Relaxed surfaces of TiO2 (Imma)

Miller indices refer to the conventional cell with roughly a = 3.8 Å, b = 5.9 Å, c = 9.0 Å. A slab's termination, or an adsorbate's site, needn't be the most stable one. Unless it was free, the lattice is the bulk crystal's, which may come from another functional.

A (100) slab with H2O added as an adsorbate (2 H, 17 O and 8 Ti atoms), relaxed in r2SCAN+U with the first 6 atoms held:
27
Lattice="6.0165 0 0 0 8.858 0 0 0 20.3857" pbc="T T F"
O 2.996 0.009 5.905
O 6.004 8.85 5.893
O 4.511 2.694 6.047
O 1.506 6.166 6.045
Ti 4.506 0.917 6.346
Ti 1.495 7.941 6.347
O 3.009 4.393 7.817
O 6.016 4.395 7.819
Ti 1.503 5.434 7.766
Ti 4.512 3.365 7.863
O 4.524 1.328 8.118
O 1.48 7.526 8.107
O 1.525 5.825 9.722
O 4.509 2.942 9.926
Ti 4.555 1.028 10.03
O 3.083 8.81 10.046
O 0.09 0.094 10.093
Ti 1.549 7.863 10.067
Ti 1.436 5.41 11.488
O 5.832 4.689 11.821
O 1.524 7.179 11.81
O 4.444 1.532 11.917
Ti 4.45 3.527 11.929
O 2.878 4.416 11.943
H 4.554 1.092 12.764
O 4.642 3.163 13.743
H 4.84 3.91 14.315

A (100) slab with H2O added as an adsorbate (2 H, 17 O and 8 Ti atoms), relaxed in r2SCAN+U with the first 6 atoms held:
27
Lattice="6.0165 0 0 0 8.858 0 0 0 20.3857" pbc="T T F"
O 2.996 0.009 5.905
O 6.004 8.85 5.893
O 4.511 2.694 6.047
O 1.506 6.166 6.045
Ti 4.506 0.917 6.346
Ti 1.495 7.941 6.347
Ti 4.52 3.383 7.805
O 0.013 4.398 7.768
O 3.019 4.418 7.798
Ti 1.508 5.438 7.76
O 4.509 1.348 8.122
O 1.503 7.509 8.115
O 1.466 5.777 9.734
O 4.544 3.046 9.832
Ti 4.512 1.01 10.104
Ti 1.504 7.826 10.09
O 3.004 8.839 10.089
O 0.01 8.852 10.107
Ti 1.49 5.338 11.494
Ti 4.501 3.45 11.656
O 4.477 1.625 11.849
O 1.517 7.105 11.829
O 2.982 4.401 11.922
O 6.01 4.432 11.981
H 4.739 2.189 13.932
O 4.614 3.148 13.943
H 5.45 3.526 14.237

A (100) slab with NH3 added as an adsorbate (3 H, 1 N, 16 O and 8 Ti atoms), relaxed in r2SCAN+U with the first 6 atoms held:
28
Lattice="6.0165 0 0 0 8.858 0 0 0 20.3857" pbc="T T F"
O 2.996 0.009 5.905
O 6.004 8.85 5.893
O 4.511 2.694 6.047
O 1.506 6.166 6.045
Ti 4.506 0.917 6.346
Ti 1.495 7.941 6.347
Ti 4.509 3.36 7.784
O 0.001 4.408 7.788
O 2.995 4.395 7.792
Ti 1.501 5.427 7.761
O 4.508 1.356 8.127
O 1.489 7.505 8.11
O 4.519 3.075 9.805
O 1.515 5.816 9.75
O 0.12 0.223 9.99
O 2.939 0.171 9.994
Ti 1.513 7.949 10.007
Ti 4.527 1.029 10.292
Ti 4.518 3.649 11.527
Ti 1.51 5.482 11.518
H 4.48 7.264 11.644
O 1.495 7.276 11.791
N 4.537 8.236 11.935
O 4.51 1.925 11.986
O 3.042 4.623 11.991
O 6.008 4.601 11.991
H 5.393 8.334 12.473
H 3.743 8.412 12.544

A (100) slab with NH3 added as an adsorbate (3 H, 1 N, 16 O and 8 Ti atoms), relaxed in r2SCAN+U with the first 6 atoms held:
28
Lattice="6.0165 0 0 0 8.858 0 0 0 20.3857" pbc="T T F"
O 2.996 0.009 5.905
O 6.004 8.85 5.893
O 4.511 2.694 6.047
O 1.506 6.166 6.045
Ti 4.506 0.917 6.346
Ti 1.495 7.941 6.347
O 3.008 4.394 7.816
O 6.014 4.395 7.819
Ti 1.502 5.433 7.766
Ti 4.513 3.365 7.866
O 4.546 1.32 8.117
O 1.471 7.531 8.109
O 1.515 5.826 9.719
O 4.501 2.941 9.918
O 3.005 0.026 10.038
Ti 4.518 1.041 10.027
O 0.023 0.047 10.137
Ti 1.516 7.867 10.07
Ti 1.46 5.4 11.482
O 5.845 4.693 11.836
O 1.558 7.17 11.812
O 4.426 1.528 11.945
O 2.867 4.368 11.925
Ti 4.481 3.531 11.964
H 4.798 1.042 12.684
N 4.748 3.291 13.859
H 5.265 3.957 14.416
H 4.195 2.695 14.462

A (100) slab with NH3 added as an adsorbate (3 H, 1 N, 16 O and 8 Ti atoms), relaxed in r2SCAN+U with the first 6 atoms held:
28
Lattice="6.0165 0 0 0 8.858 0 0 0 20.3857" pbc="T T F"
O 2.996 0.009 5.905
O 6.004 8.85 5.893
O 4.511 2.694 6.047
O 1.506 6.166 6.045
Ti 4.506 0.917 6.346
Ti 1.495 7.941 6.347
Ti 4.519 3.379 7.809
O 0.017 4.387 7.778
O 3.021 4.422 7.789
Ti 1.51 5.434 7.756
O 4.52 1.343 8.122
O 1.51 7.514 8.116
O 1.482 5.777 9.727
O 4.506 3.04 9.832
O 0.063 0.032 10.105
Ti 4.54 1.018 10.108
Ti 1.532 7.831 10.086
O 3.05 8.813 10.103
Ti 1.462 5.334 11.483
Ti 4.471 3.443 11.676
O 1.516 7.098 11.831
O 4.517 1.622 11.856
O 2.913 4.349 11.956
O 5.952 4.478 11.955
N 4.492 3.269 13.98
H 5.285 2.698 14.247
H 3.653 2.79 14.283
H 4.553 4.16 14.455

A (100) slab (16 O and 8 Ti atoms), relaxed in r2SCAN+U with the first 6 atoms held:
24
Lattice="6.0165 0 0 0 8.858 0 0 0 20.3857" pbc="T T F"
O 2.996 0.009 5.905
O 6.004 8.85 5.893
O 4.511 2.694 6.047
O 1.506 6.166 6.045
Ti 4.506 0.917 6.346
Ti 1.495 7.941 6.347
Ti 4.514 3.404 7.774
O 0.005 4.425 7.765
O 3.013 4.434 7.773
Ti 1.505 5.455 7.773
O 4.51 1.346 8.122
O 1.498 7.511 8.122
O 4.515 3.082 9.763
O 1.5 5.775 9.763
O 6.014 0.002 10.116
Ti 4.51 1.025 10.113
Ti 1.501 7.833 10.113
O 3.006 8.857 10.117
Ti 4.513 3.511 11.539
Ti 1.504 5.346 11.539
O 4.508 1.735 11.839
O 1.503 7.122 11.839
O 0.002 4.426 11.987
O 3.01 4.432 11.986
